Relaxed crystal structures

ZnBeTe2 (P-4m2), relaxed in HSE06+D3:
{"group": "P-4m2", "cell": {"a": 4.072, "c": 5.856}, "sites": [["Zn", "1a", 0, 0, 0], ["Be", "1c", 0.5, 0.5, 0.5], ["Te", "2g", 0, 0.5, 0.2731]]}

Hg2CdTe3 (Cc), relaxed in HSE06+D3:
{"group": "Cc", "cell": {"a": 7.894, "b": 13.665, "c": 7.896, "beta": 109.49}, "sites": [["Hg", "4a", 0, 0.0834, 0], ["Hg", "4a", 0.0015, 0.2503, 0.502], ["Cd", "4a", 0.0001, 0.4166, 1.0007], ["Te", "4a", 0.3751, 0.4166, 0.1253], ["Te", "4a", 0.3754, 0.0831, 0.1261], ["Te", "4a", 0.3764, 0.25, 0.6267]]}

Hg2CdTe3 (Imm2), relaxed in HSE06+D3:
{"group": "Imm2", "cell": {"a": 4.559, "b": 13.676, "c": 6.44}, "sites": [["Cd", "2a", 0, 0, 0], ["Hg", "4d", 0, 0.3335, 0.0002], ["Te", "2b", 0, 0.5, 0.2509], ["Te", "4d", 0, 0.1666, 0.25]]}
